Relaxed point defects in In2SbP (I-42d)

Each is one defect in a periodic cell, named by the atoms that it adds and removes. Nearby atoms may have rearranged, and its site needn't be the most stable one. Unless it was free, the lattice is the bulk crystal's, which may come from another functional.

One interstitial P atom (In24P13Sb12, charge +2, atomic moments summing to 0.5 μB), relaxed in r2SCAN+rVV10:
49
Lattice="3.1039 -9.3118 -6.1615 3.1039 9.3118 -6.1615 9.3118 -3.1039 6.1615" pbc="T T T"
Sb 6.188 0.01 -12.26
Sb 6.157 -3.173 -9.245
P 9.311 0 -9.236
In 4.618 -4.943 -7.657
In 7.76 -1.324 -7.724
In 4.704 1.437 -7.735
Sb 9.293 -3.196 -6.226
Sb 3.136 -3.087 -6.191
P 6.133 -0.024 -6.197
P 12.384 -0.001 -6.172
Sb 9.299 3.083 -6.18
P 6.217 -6.222 -6.145
P 6.224 6.159 -6.123
In 10.991 -1.541 -4.71
In 7.51 1.53 -4.694
In 4.878 -7.759 -4.603
In 7.533 -4.66 -4.6
In 4.825 -1.544 -4.576
In 5.067 4.575 -4.486
In 13.666 -4.366 -4.398
Sb 9.119 -0.165 -3.178
Sb 3.119 -6.159 -3.122
Sb 9.318 -6.191 -3.083
P 6.194 -3.106 -3.077
Sb 9.339 6.169 -3.083
Sb 3.051 -0.084 -2.975
P 6.284 2.969 -2.971
P 12.249 -2.92 -2.944
In 10.807 1.59 -1.968
In 7.762 -7.96 -1.558
In 10.814 -10.697 -1.487
In 10.815 -4.461 -1.488
In 4.662 -4.449 -1.54
In 4.627 1.686 -1.482
In 7.885 4.384 -1.529
In 1.434 -1.882 -1.413
In 7.674 -1.825 -1.437
P 9.297 -3.115 0.034
Sb 6.205 -0.016 0.083
Sb 12.327 0.025 0.136
P 9.509 2.988 0.191
P 11.685 2.546 0.467
In 10.684 -7.768 1.451
In 7.956 -4.685 1.512
In 4.43 -1.585 1.59
In 10.599 -1.64 1.661
In 7.978 1.49 1.65
P 9.349 -6.232 2.995
P 9.281 -0.073 3.161

One interstitial Sb atom (In24P12Sb13, charge +1), loosely relaxed in r2SCAN+rVV10:
49
Lattice="3.1039 -9.3118 -6.1615 3.1039 9.3118 -6.1615 9.3118 -3.1039 6.1615" pbc="T T T"
Sb 6.222 -3.149 -9.272
P 9.214 -0.049 -9.243
In 4.732 -4.914 -7.689
In 7.719 -1.411 -7.684
In 4.673 1.318 -7.748
P 6.21 0.003 -6.19
P 12.407 -0.017 -6.172
Sb 3.136 3.066 -6.211
P 6.138 6.175 -6.177
P 6.261 -6.158 -6.105
Sb 9.314 -3.118 -6.128
Sb 9.199 3.121 -6.122
Sb 9.471 -6.749 -5.22
In 13.93 -4.559 -4.659
In 4.736 -1.432 -4.7
In 4.887 -7.698 -4.614
In 11.067 -1.556 -4.62
In 7.476 1.557 -4.599
In 4.867 4.602 -4.626
In 7.298 -4.36 -4.524
Sb 2.977 0.024 -3.16
Sb 3.098 -6.185 -3.11
P 12.441 -3.125 -3.15
Sb 9.344 0.064 -3.123
Sb 9.275 6.14 -3.089
P 6.019 -2.82 -2.997
P 6.189 3.084 -3.036
Sb 8.727 -5.97 -2.671
In 11.134 1.733 -1.76
In 10.778 -10.667 -1.599
In 10.872 -4.453 -1.641
In 4.614 -4.409 -1.557
In 1.534 -1.761 -1.557
In 4.526 1.735 -1.646
In 7.806 -1.637 -1.54
In 7.781 4.348 -1.456
In 7.532 -8.145 -1.373
P 9.752 3.198 -0.236
Sb 12.451 -6.206 -0.139
P 9.288 -3.108 -0.094
Sb 0.072 0.107 -0.071
Sb 5.978 -0.083 0.008
In 10.743 -7.75 1.414
In 10.618 -1.573 1.422
In 7.955 -4.641 1.475
In 8.814 1.626 1.483
In 4.325 -1.661 1.616
P 9.443 -6.157 2.897
P 9.415 -0.102 3.127

One interstitial Sb atom (In24P12Sb13, charge +3), loosely relaxed in r2SCAN+rVV10:
49
Lattice="3.1039 -9.3118 -6.1615 3.1039 9.3118 -6.1615 9.3118 -3.1039 6.1615" pbc="T T T"
Sb 6.145 -3.108 -9.187
In 7.829 -1.32 -7.74
In 4.714 1.377 -7.706
In 4.588 -4.953 -7.635
P 6.22 -6.219 -6.152
Sb 9.269 -3.19 -6.199
Sb 3.117 -3.091 -6.158
P 6.208 -0.045 -6.225
P 12.393 0.02 -6.156
P 6.107 6.181 -6.131
In 4.938 -1.605 -4.65
In 10.998 -1.546 -4.732
In 7.541 1.527 -4.717
In 4.906 -7.767 -4.599
In 7.518 -4.67 -4.572
In 13.57 -4.386 -4.389
In 5.018 4.481 -4.421
Sb 9.081 -0.234 -3.213
Sb 3.276 0.151 -3.234
P 6.246 -9.3 -3.089
Sb 3.112 -6.223 -3.119
Sb 9.343 -6.194 -3.106
Sb 9.293 6.18 -3.1
P 6.158 -3.146 -3.036
P 6.351 2.968 -2.958
P 12.454 3.085 -3.019
P 12.231 -2.91 -2.932
In 10.684 1.491 -1.878
In 1.769 -1.575 -1.738
In 7.786 -7.942 -1.564
In 10.76 -10.669 -1.548
In 4.596 -4.489 -1.515
In 10.809 -4.47 -1.485
In 7.866 4.439 -1.494
In 7.661 -1.871 -1.421
In 4.712 1.733 -1.428
Sb 12.407 -12.4 0.006
Sb 6.226 -6.208 -0.005
Sb 12.397 -0.001 0.028
P 9.291 -3.146 0.058
Sb 6.231 -0.031 0.089
P 9.469 3.08 0.067
Sb 12.259 3.095 0.121
In 10.672 -7.771 1.528
In 7.966 -4.697 1.592
In 4.409 -1.585 1.556
In 10.58 -1.548 1.556
In 8.023 1.532 1.6
P 9.283 -0.057 3.141

One interstitial Sb atom (In24P12Sb13, charge -1), loosely relaxed in r2SCAN+rVV10:
49
Lattice="3.1039 -9.3118 -6.1615 3.1039 9.3118 -6.1615 9.3118 -3.1039 6.1615" pbc="T T T"
Sb 6.101 -3.271 -9.396
In 4.601 1.492 -8.319
In 7.657 -1.448 -8.035
In 4.617 -4.898 -7.675
P 6.794 0.738 -7.336
P 6.185 -6.23 -6.153
Sb 3.218 2.974 -6.237
Sb 15.396 -3.093 -6.071
Sb 9.053 -2.923 -6.098
P 6.166 6.172 -6.137
Sb 9.177 2.9 -6.015
Sb 5.429 0.477 -5.263
In 10.959 -1.426 -4.746
In 4.825 -7.759 -4.617
In 7.554 -4.751 -4.573
In 13.637 -4.703 -4.597
In 4.909 4.529 -4.639
In 4.769 -1.951 -4.262
In 7.628 1.556 -4.035
Sb 3.066 -5.903 -3.419
P 6.256 -9.371 -3.259
P 12.205 -3.089 -3.269
Sb 9.249 6.229 -3.056
Sb 9.32 -6.251 -3.017
P 12.329 3.127 -3.035
Sb 3.013 -0.105 -2.898
P 6.257 -3.385 -2.841
Sb 9.486 -0.064 -2.836
P 6.209 3.293 -2.832
In 10.853 -10.651 -1.575
In 7.622 -7.999 -1.587
In 10.819 -4.349 -1.541
In 7.805 -1.851 -1.506
In 4.626 1.769 -1.535
In 4.548 -4.651 -1.397
In 1.408 -1.787 -1.397
In 10.933 1.802 -1.327
In 7.649 4.691 -1.324
P 9.269 -9.264 -0.094
Sb 12.403 -6.124 -0.086
Sb 6.268 0.003 -0.085
P 9.196 3.131 0
P 9.282 -3.16 0.108
In 10.488 -7.533 1.356
In 4.524 -1.557 1.411
In 7.831 -4.718 1.564
In 10.741 -1.624 1.566
In 7.956 1.52 1.568
P 9.343 -0.043 3.055

One interstitial Sb atom (In24P12Sb13, charge -3), relaxed in r2SCAN+rVV10:
49
Lattice="3.1039 -9.3118 -6.1615 3.1039 9.3118 -6.1615 9.3118 -3.1039 6.1615" pbc="T T T"
Sb 6.096 -0.005 -12.08
Sb 6.225 -3.168 -9.29
P 9.263 0.019 -9.141
In 5.341 0.773 -8.491
In 4.619 -4.902 -7.727
In 7.44 -1.19 -7.718
Sb 4.2 3.235 -7.386
P 6.208 -6.216 -6.164
Sb 9.11 -2.986 -6.227
Sb 9.143 3.093 -6.097
P 12.254 0.08 -6.017
P 6.037 0.001 -5.948
In 4.902 4.457 -4.893
In 4.901 -7.744 -4.566
In 13.564 -4.829 -4.579
In 7.601 -4.704 -4.602
In 10.927 -1.611 -4.612
In 4.854 -1.654 -4.49
In 7.492 1.441 -4.504
Sb 3.271 -5.812 -3.297
P 12.277 -3.153 -3.154
Sb 9.358 -6.331 -3.137
P 6.163 3.126 -3.121
P 6.296 -3.144 -3.018
Sb 3.059 -0.09 -2.986
Sb 9.336 -0.006 -2.994
Sb 9.25 6.309 -2.975
In 10.791 -4.47 -1.598
In 4.61 1.812 -1.603
In 7.689 -7.889 -1.49
In 7.748 -1.719 -1.486
In 10.93 1.745 -1.527
In 7.573 4.574 -1.531
In 4.649 -4.274 -1.444
In 1.444 -1.692 -1.382
In 10.749 -10.625 -1.255
P 9.156 3.15 -0.17
Sb 12.397 -6.157 -0.054
P 9.156 -3.261 -0.027
Sb 6.188 0.072 -0.014
P 3.114 -2.952 0.108
Sb 11.372 0.581 0.995
In 10.547 -7.565 1.516
In 8.165 1.427 1.484
In 7.771 -4.642 1.608
In 10.464 -1.872 1.631
In 4.468 -1.414 1.627
P 9.244 -6.064 3.115
P 9.176 -0.179 3.265

One interstitial Sb atom (In24P12Sb13, charge +2, atomic moments summing to 0.5 μB), loosely relaxed in r2SCAN+rVV10:
49
Lattice="3.1039 -9.3118 -6.1615 3.1039 9.3118 -6.1615 9.3118 -3.1039 6.1615" pbc="T T T"
Sb 6.185 -0.022 -12.252
Sb 6.09 -3.085 -9.09
In 7.833 -1.277 -7.739
In 4.727 1.439 -7.742
In 4.562 -4.992 -7.638
P 6.21 -6.235 -6.16
Sb 9.276 -3.151 -6.224
P 6.18 -0.011 -6.241
In 4.898 -1.573 -4.661
In 10.994 -1.508 -4.736
In 7.51 1.556 -4.73
In 4.882 -7.772 -4.602
In 7.548 -4.672 -4.627
In 5.15 4.569 -4.502
In 13.525 -4.414 -4.364
Sb 9.093 -0.165 -3.232
P 6.268 -9.298 -3.11
Sb 3.147 -6.153 -3.121
Sb 9.345 -6.184 -3.112
P 6.214 -3.115 -3.115
Sb 3.155 0.01 -3.136
P 12.444 3.067 -3.054
Sb 9.323 6.155 -3.063
P 6.299 2.983 -2.981
P 12.217 -2.853 -2.935
In 10.677 1.56 -1.868
In 7.807 -7.952 -1.571
In 4.724 -4.455 -1.553
In 1.648 -1.726 -1.562
In 10.817 -10.712 -1.504
In 10.809 -4.437 -1.501
In 7.689 -1.837 -1.473
In 4.643 1.71 -1.494
In 7.82 4.421 -1.491
P 9.317 -9.296 -0.012
Sb 6.24 -6.23 -0.016
Sb 12.423 -6.191 -0.03
P 3.211 -3.112 0.008
P 9.27 -3.139 0.039
Sb 6.244 0.007 0.031
P 9.418 3.078 0.049
Sb 12.349 -0.041 0.053
Sb 12.195 2.848 0.377
In 10.668 -7.745 1.508
In 7.971 -4.71 1.58
In 4.522 -1.558 1.565
In 10.571 -1.606 1.6
In 8.011 1.547 1.568
P 9.255 -0.064 3.117

One interstitial In atom (In25P12Sb12, charge +1), relaxed in r2SCAN+rVV10:
49
Lattice="3.1039 -9.3118 -6.1615 3.1039 9.3118 -6.1615 9.3118 -3.1039 6.1615" pbc="T T T"
Sb 6.189 3.092 -9.249
Sb 6.188 -3.122 -9.133
In 7.821 -1.333 -7.707
In 4.673 1.343 -7.688
In 4.614 -4.913 -7.639
Sb 9.295 -3.166 -6.178
P 6.219 -0.038 -6.212
P 12.395 0.008 -6.164
Sb 9.302 3.088 -6.165
P 6.212 -6.221 -6.14
In 3.086 6.209 -6.055
P 6.166 6.179 -6.146
In 4.915 -1.601 -4.67
In 11.044 -1.569 -4.693
In 7.532 1.518 -4.674
In 4.868 -7.757 -4.598
In 7.535 -4.668 -4.584
In 13.641 -4.521 -4.438
In 4.966 4.503 -4.441
Sb 9.167 -0.169 -3.193
Sb 3.238 0.124 -3.228
P 6.225 -9.315 -3.095
Sb 9.32 -6.209 -3.078
P 6.166 -3.135 -3.061
P 12.429 3.097 -3.055
Sb 9.299 6.178 -3.052
P 12.288 -2.999 -2.98
P 6.321 2.983 -2.97
In 10.717 1.569 -1.754
In 1.727 -1.59 -1.706
In 10.822 -10.642 -1.545
In 7.756 -7.966 -1.55
In 4.614 -4.476 -1.519
In 10.802 -4.451 -1.488
In 7.681 -1.817 -1.48
In 4.683 1.732 -1.453
In 7.822 4.412 -1.468
Sb 12.413 -12.374 -0.004
Sb 12.394 -6.21 0.007
P 9.26 -3.126 0.041
Sb 12.399 -0.03 -0.004
P 9.388 3.065 0.026
Sb 6.207 -0.032 0.074
In 10.636 -7.761 1.542
In 10.594 -1.537 1.528
In 7.944 -4.694 1.575
In 4.429 -1.61 1.567
In 7.99 1.558 1.561
P 9.298 -0.011 3.103

In in place of one P atom (In25P11Sb12, charge -2), loosely relaxed in r2SCAN+rVV10:
48
Lattice="3.1039 -9.3118 -6.1615 3.1039 9.3118 -6.1615 9.3118 -3.1039 6.1615" pbc="T T T"
Sb 6.213 -3.1 -9.266
Sb 6.154 3.114 -9.258
In 7.872 -1.297 -7.851
In 4.491 1.319 -7.807
In 4.634 -4.809 -7.683
P 6.17 -6.206 -6.161
Sb 9.247 -3.131 -6.231
In 6.2 0.004 -6.223
P 12.384 -0.023 -6.203
P 6.232 6.18 -6.159
Sb 15.494 -3.119 -6.137
Sb 9.362 3.055 -6.039
In 10.928 -1.524 -4.72
In 4.837 -7.751 -4.606
In 7.541 -4.674 -4.617
In 13.725 -4.655 -4.582
In 4.853 4.65 -4.615
In 4.936 -1.67 -4.534
In 7.471 1.615 -4.491
P 6.333 -9.314 -3.229
P 12.271 -3.068 -3.221
Sb 9.32 -6.207 -3.069
Sb 3.114 -0.042 -3.066
Sb 9.334 0.056 -3.059
P 6.218 -3.232 -2.964
P 6.197 3.21 -2.973
In 7.732 -7.962 -1.554
In 10.893 -4.423 -1.557
In 7.826 -1.784 -1.583
In 10.87 -10.666 -1.55
In 4.669 -4.581 -1.458
In 1.561 -1.758 -1.506
In 4.624 1.783 -1.548
In 10.866 1.796 -1.506
In 7.792 4.479 -1.461
Sb 6.272 0.013 -0.085
Sb 12.37 -6.197 0.04
P 9.376 -3.067 0.005
Sb 12.417 0.048 -0.035
P 9.311 3.1 0.032
In 4.556 -1.57 1.445
In 10.611 -7.771 1.501
In 8.047 -4.639 1.518
In 10.726 -1.52 1.553
In 7.962 1.538 1.555
P 9.326 -6.205 3.097
Sb 6.24 -3.13 3.066
P 9.328 0.001 3.091

In in place of one P atom (In25P11Sb12, charge -1, atomic moments summing to 0.6 μB), relaxed in r2SCAN+rVV10:
48
Lattice="3.1039 -9.3118 -6.1615 3.1039 9.3118 -6.1615 9.3118 -3.1039 6.1615" pbc="T T T"
Sb 6.171 -3.148 -9.318
In 7.784 -1.307 -7.965
In 4.581 1.323 -7.934
In 4.622 -4.824 -7.672
P 6.198 -6.191 -6.182
Sb 9.199 -3.053 -6.223
P 12.389 -0.022 -6.208
Sb 3.175 3.07 -6.186
Sb 15.491 -3.108 -6.142
In 6.202 -0.001 -6.138
P 6.23 6.183 -6.145
Sb 9.387 3.078 -6.047
In 4.859 -7.736 -4.654
In 10.953 -1.513 -4.709
In 7.534 -4.655 -4.616
In 13.714 -4.66 -4.625
In 4.892 4.627 -4.615
In 4.859 -1.675 -4.502
In 7.555 1.634 -4.476
P 6.305 -9.287 -3.218
P 12.28 -3.1 -3.213
Sb 3.099 -6.161 -3.139
Sb 9.315 -6.192 -3.08
P 6.204 -3.218 -2.969
Sb 3.088 -0.038 -3.026
Sb 9.352 0.025 -3.022
P 12.423 3.096 -3.043
P 6.221 3.197 -2.972
In 10.879 -10.656 -1.561
In 7.737 -7.952 -1.554
In 7.802 -1.793 -1.561
In 10.877 -4.431 -1.538
In 1.547 -1.773 -1.483
In 4.644 1.774 -1.549
In 10.891 1.758 -1.486
In 7.77 4.512 -1.46
In 4.677 -4.56 -1.443
Sb 6.26 0.009 -0.06
Sb 12.356 -6.211 0.045
P 9.362 -3.075 0.017
P 9.298 3.092 0.012
In 10.581 -7.764 1.504
In 4.537 -1.565 1.468
In 8.044 -4.633 1.551
In 10.722 -1.54 1.559
In 7.96 1.544 1.556
Sb 6.231 -3.114 3.079
P 9.334 0.005 3.077

In in place of one Sb atom (In25P12Sb11, charge -2), relaxed in r2SCAN+rVV10:
48
Lattice="3.1039 -9.3118 -6.1615 3.1039 9.3118 -6.1615 9.3118 -3.1039 6.1615" pbc="T T T"
Sb 6.168 -3.093 -9.275
In 4.683 -4.878 -7.709
In 7.77 -1.36 -7.742
In 4.666 1.357 -7.74
P 6.239 -6.198 -6.15
Sb 3.112 -3.116 -6.162
Sb 9.332 -3.097 -6.172
P 6.222 -0.005 -6.195
In 4.865 -7.856 -4.707
In 13.77 -4.562 -4.709
In 7.571 -4.644 -4.623
In 11.1 -1.551 -4.62
In 4.863 -1.525 -4.633
In 7.553 1.547 -4.635
In 4.856 4.668 -4.625
P 6.238 -9.296 -3.059
Sb 3.164 -6.229 -3.117
Sb 9.314 -6.208 -3.068
P 6.209 -3.095 -3.089
P 12.383 -3.125 -3.051
Sb 3.087 -0.045 -3.061
Sb 9.308 -0.011 -3.081
P 6.207 3.1 -3.098
In 4.652 -4.456 -1.552
In 4.64 1.76 -1.561
In 10.869 1.773 -1.553
In 7.779 4.458 -1.573
In 10.974 -10.662 -1.465
In 7.767 -7.981 -1.51
In 10.844 -4.437 -1.501
In 7.74 -1.754 -1.517
In 1.452 -1.759 -1.445
P 9.317 -9.312 -0.01
Sb 6.215 -6.197 0.001
P 3.114 -3.136 -0.023
P 9.283 -3.104 0.032
In 0.003 0.005 -0.001
Sb 6.171 -0.002 0.012
Sb 12.413 -0.014 -0.006
P 9.297 3.104 -0.021
In 10.662 -7.798 1.545
In 7.966 1.571 1.507
In 7.943 -4.656 1.59
In 4.407 -1.584 1.552
In 10.655 -1.553 1.574
P 9.3 0.045 3.048
P 9.332 -6.238 3.051
Sb 6.222 -3.043 3.102

In in place of one Sb atom (In25P12Sb11, charge -1, atomic moments summing to 0.5 μB), relaxed in r2SCAN+rVV10:
48
Lattice="3.1039 -9.3118 -6.1615 3.1039 9.3118 -6.1615 9.3118 -3.1039 6.1615" pbc="T T T"
Sb 6.174 -3.03 -9.338
In 7.757 -1.324 -7.756
In 4.684 -4.809 -7.745
In 4.657 1.335 -7.737
P 6.268 -6.124 -6.198
Sb 3.115 -3.099 -6.156
Sb 9.335 -3.077 -6.212
P 6.208 -0.008 -6.183
P 6.268 6.139 -6.15
In 3.117 9.283 -6.16
P 12.381 0.043 -6.147
In 4.899 -7.767 -4.784
In 13.666 -4.594 -4.763
In 7.593 -4.607 -4.629
In 4.858 -1.526 -4.607
In 11.065 -1.538 -4.618
In 7.545 1.546 -4.639
In 4.851 4.655 -4.626
P 6.215 -9.284 -3.113
Sb 3.159 -6.255 -3.116
Sb 9.318 -6.194 -3.079
P 6.215 -3.097 -3.085
P 12.378 -3.117 -3.081
Sb 9.285 -0.011 -3.076
P 6.198 3.094 -3.1
Sb 3.074 -0.039 -3.03
In 4.678 -4.485 -1.56
In 10.871 1.75 -1.56
In 4.648 1.762 -1.556
In 7.763 4.433 -1.572
In 7.744 -7.958 -1.55
In 10.849 -4.436 -1.508
In 7.736 -1.758 -1.507
In 10.894 -10.614 -1.411
In 1.515 -1.81 -1.4
Sb 6.231 -6.203 0.023
P 9.294 -3.103 0.027
Sb 6.164 -0.012 0.021
Sb 12.411 -0.025 -0.005
P 9.261 3.038 -0.029
In 7.946 1.523 1.549
In 10.682 -7.79 1.558
In 7.996 -4.673 1.591
In 4.443 -1.6 1.582
In 10.656 -1.564 1.58
P 9.362 -6.24 3.088
Sb 6.27 -3.086 3.138
P 9.311 0.005 3.102

One interstitial In atom (In65P32Sb32, charge +3), relaxed in r2SCAN+rVV10:
129
Lattice="0 -12.4157 -12.3229 -12.4157 0 -12.3229 12.4157 0 -12.3229" pbc="T T T"
In -1.529 -11.024 -32.339
P -6.204 -12.411 -30.798
P -0.01 -12.401 -30.795
Sb -3.101 -9.302 -30.795
In -4.859 -10.859 -29.268
In 1.38 -10.865 -29.273
In -1.312 -7.76 -29.294
P -6.201 -9.315 -27.731
P -0.002 -9.334 -27.743
In -1.554 -4.413 -26.379
In 1.728 -8.15 -26.323
In -7.757 -10.651 -26.191
In -1.537 -10.703 -26.205
In 4.707 -10.688 -26.2
In -4.638 -7.996 -26.204
Sb 0.102 -6.221 -24.777
Sb -12.349 -12.405 -24.684
Sb -6.197 -12.412 -24.671
P -3.101 -9.356 -24.684
P 3.162 -9.353 -24.622
P -9.3 -9.316 -24.647
P -3.076 -3.092 -24.618
In -4.434 -10.902 -23.116
In 1.774 -10.901 -23.119
In -10.637 -10.848 -23.099
In 7.983 -10.829 -23.101
In -1.729 -7.92 -23.125
In -7.99 -7.758 -23.106
In 4.499 -7.763 -23.109
In -4.703 -4.657 -23.102
In -1.561 -4.666 -23.108
In 1.895 -4.661 -23.111
In -1.722 -1.385 -23.088
P -9.262 -12.39 -21.581
Sb -6.181 -9.3 -21.612
P -3.088 -6.224 -21.597
P 3.147 -6.233 -21.559
P 9.311 -12.37 -21.53
Sb 0.069 -9.325 -21.546
Sb 6.221 -9.316 -21.546
Sb 0.092 -3.093 -21.46
In -1.537 -11.083 -20.048
In 4.665 -11.079 -20.023
In -7.703 -11.044 -20.027
In -10.854 -7.551 -20.036
In -4.708 -7.604 -19.951
In 1.599 -7.552 -20.008
In 7.779 -7.545 -20.03
In -7.784 -4.88 -20.007
In 4.709 -4.869 -20.047
In -4.647 -1.309 -20.01
In 1.722 -1.179 -19.877
In -1.553 -4.898 -19.841
P -6.183 -12.414 -18.489
P 0.021 -12.398 -18.506
Sb -9.292 -9.306 -18.498
Sb -3.058 -9.318 -18.481
Sb 3.126 -9.323 -18.475
P -6.213 -6.187 -18.464
P 6.224 -6.215 -18.489
Sb -3.125 -3.073 -18.455
Sb 3.122 -3.148 -18.484
P 0.049 -6.255 -18.44
In 4.884 -7.762 -16.951
In -11.065 -4.655 -16.988
In 7.559 -4.645 -16.978
In 4.879 -1.546 -16.963
In -4.849 -10.86 -16.949
In 1.351 -10.862 -16.947
In -7.536 -7.776 -16.935
In -1.323 -7.781 -16.9
In -4.859 -4.659 -16.914
In 1.349 -4.658 -16.91
In -7.534 -1.556 -16.939
In -1.32 -1.561 -16.921
Sb -3.059 -12.411 -15.419
Sb 3.123 -12.407 -15.42
P -6.18 -9.314 -15.401
P 0.022 -9.33 -15.386
Sb -9.3 -6.177 -15.412
Sb -3.082 -6.205 -15.4
Sb 3.115 -6.227 -15.413
Sb 9.297 -6.239 -15.448
P -6.198 -3.101 -15.397
P 0.011 -3.107 -15.393
P 6.204 -3.122 -15.425
Sb -3.107 -0.012 -15.422
Sb 3.123 -0.015 -15.405
In -4.628 -7.969 -13.866
In 1.565 -7.973 -13.856
In -1.544 -4.444 -13.852
In 4.623 -4.432 -13.89
In -10.813 -1.767 -13.889
In -4.637 -1.77 -13.86
In 1.566 -1.768 -13.861
In 7.718 -1.712 -13.94
In -1.543 -10.643 -13.848
In -7.72 -4.45 -13.848
Sb 6.155 -6.254 -12.404
P -3.085 -9.304 -12.317
Sb -6.175 -6.213 -12.326
Sb 0.014 -6.209 -12.335
P -9.269 -3.083 -12.331
P -3.093 -3.105 -12.321
P 3.107 -3.11 -12.32
Sb 0.01 -0.016 -12.327
Sb 6.236 -0.016 -12.286
In -1.746 -7.741 -10.789
In -4.421 -4.661 -10.785
In 1.759 -4.663 -10.787
In -1.749 -1.564 -10.785
In -7.921 -1.544 -10.782
In 4.418 -1.546 -10.79
Sb 0.013 -9.301 -9.258
Sb -6.176 -3.102 -9.251
Sb 0.012 -3.107 -9.25
P -3.084 -0.007 -9.251
P -3.09 -6.21 -9.245
P 3.109 -6.204 -9.247
Sb 6.151 -3.046 -9.172
P 3.112 0 -9.235
In -1.536 -4.867 -7.72
In -4.638 -1.341 -7.708
In 1.553 -1.349 -7.713
P 0.012 -6.209 -6.18
Sb -3.086 -3.107 -6.182
Sb 3.117 -3.088 -6.162
In -1.326 -1.538 -4.676
P 0.049 -3.061 -3.138

Sb in place of one In atom (In63P32Sb33, charge +2), relaxed in r2SCAN+rVV10:
128
Lattice="0 -12.4157 -12.3229 -12.4157 0 -12.3229 12.4157 0 -12.3229" pbc="T T T"
Sb -0.049 -9.299 -33.816
In -1.597 -11.16 -32.299
Sb 3.102 -9.315 -30.768
P -0.001 -6.209 -30.803
In -4.861 -10.871 -29.266
In -1.33 -7.766 -29.256
In 1.336 -10.868 -29.232
Sb -3.097 -12.412 -27.724
P -6.212 -9.315 -27.717
P 0.001 -9.31 -27.712
P 6.214 -9.313 -27.717
In -7.747 -10.713 -26.206
In -1.552 -10.655 -26.177
In 4.649 -10.646 -26.184
In -4.642 -7.978 -26.188
In 1.565 -7.974 -26.181
In -1.549 -4.456 -26.194
Sb -6.169 -12.414 -24.654
Sb 0.003 -6.21 -24.657
P -9.332 -9.327 -24.621
P -3.095 -9.305 -24.641
P 3.107 -9.313 -24.639
P 9.291 -9.305 -24.633
Sb 6.21 -6.205 -24.635
Sb -10.714 -10.868 -23.098
In -4.414 -10.864 -23.104
In 1.765 -10.868 -23.106
In 7.943 -10.868 -23.106
In -1.753 -7.752 -23.105
In 4.445 -7.76 -23.106
In -7.942 -7.739 -23.06
In -4.449 -4.668 -23.114
In 1.773 -4.682 -23.117
In -1.79 -1.586 -23.067
P -9.324 -12.409 -21.587
Sb -6.179 -9.311 -21.572
Sb 0.004 -9.311 -21.574
Sb 6.202 -9.312 -21.561
P -3.101 -6.205 -21.57
P 3.108 -6.212 -21.563
Sb 0.009 -3.121 -21.586
P 9.315 -6.206 -21.542
Sb 6.203 -3.092 -21.547
In -1.539 -11.069 -20.031
In 4.659 -11.082 -20.026
In -7.74 -11.011 -20.007
In 1.546 -7.55 -20.033
In 7.741 -7.551 -20.022
In -10.799 -7.518 -19.977
In -4.646 -7.536 -20.019
In -7.737 -4.856 -20.018
In -1.554 -4.867 -20.026
In 4.656 -4.875 -20.025
In -4.674 -1.362 -20.027
In 1.497 -1.366 -20.009
P -6.211 -12.41 -18.485
Sb -3.101 -9.314 -18.496
Sb 3.107 -9.309 -18.498
Sb 9.325 -9.297 -18.493
P -6.201 -6.208 -18.48
P 0.006 -6.2 -18.492
P 6.203 -6.208 -18.474
Sb -3.101 -3.104 -18.494
Sb 3.112 -3.099 -18.493
P -6.2 0 -18.488
P 0.001 -0.011 -18.452
In 1.338 -10.851 -16.973
In -1.354 -7.743 -16.968
In -7.527 -1.571 -16.961
In -4.861 -10.847 -16.945
In -7.53 -7.75 -16.929
In 4.863 -7.775 -16.947
In -4.856 -4.652 -16.948
In 1.337 -4.653 -16.942
In -11.057 -4.649 -16.942
In 7.546 -4.65 -16.943
In -1.352 -1.579 -16.924
In 4.862 -1.544 -16.943
P -0.004 -9.301 -15.431
Sb -9.31 -6.211 -15.402
Sb -3.102 -6.208 -15.406
Sb 3.113 -6.22 -15.398
Sb 9.308 -6.209 -15.412
P -12.41 -3.094 -15.394
P -6.196 -3.106 -15.404
P 0.005 -3.114 -15.39
P 6.201 -3.103 -15.406
Sb 3.106 -0.006 -15.394
In -1.604 -10.57 -13.91
In -4.662 -7.953 -13.865
In 1.502 -7.949 -13.879
In -7.742 -4.458 -13.875
In -1.564 -4.446 -13.864
In 4.646 -4.436 -13.861
In -10.779 -1.794 -13.904
In -4.631 -1.777 -13.875
In 1.552 -1.764 -13.854
In 7.753 -1.763 -13.865
Sb 0.005 -6.191 -12.311
Sb 6.198 -6.22 -12.347
P -9.294 -3.122 -12.322
P -3.099 -3.105 -12.312
P 3.104 -3.102 -12.316
P 9.316 -3.106 -12.336
Sb 0.002 0 -12.323
Sb 6.203 -0.001 -12.335
In -1.791 -7.718 -10.823
In -4.445 -4.655 -10.781
In 1.765 -4.637 -10.769
In -7.928 -1.561 -10.837
In -1.755 -1.545 -10.783
In 4.444 -1.543 -10.783
Sb 6.207 -3.11 -9.262
P 3.11 -6.194 -9.236
Sb -0.001 -3.096 -9.237
P -3.094 -0.001 -9.238
P 3.107 0.001 -9.243
P 9.292 -0.007 -9.249
In -1.542 -4.85 -7.693
In -4.649 -1.328 -7.698
In 1.558 -1.337 -7.705
Sb -3.106 -3.097 -6.156
Sb 3.109 -3.102 -6.17
P 0.004 0 -6.168
In -1.325 -1.554 -4.631
Sb -3.087 -0.014 -3.078
Sb 3.109 0.001 -3.128
Sb -0.04 -0.011 -0.078
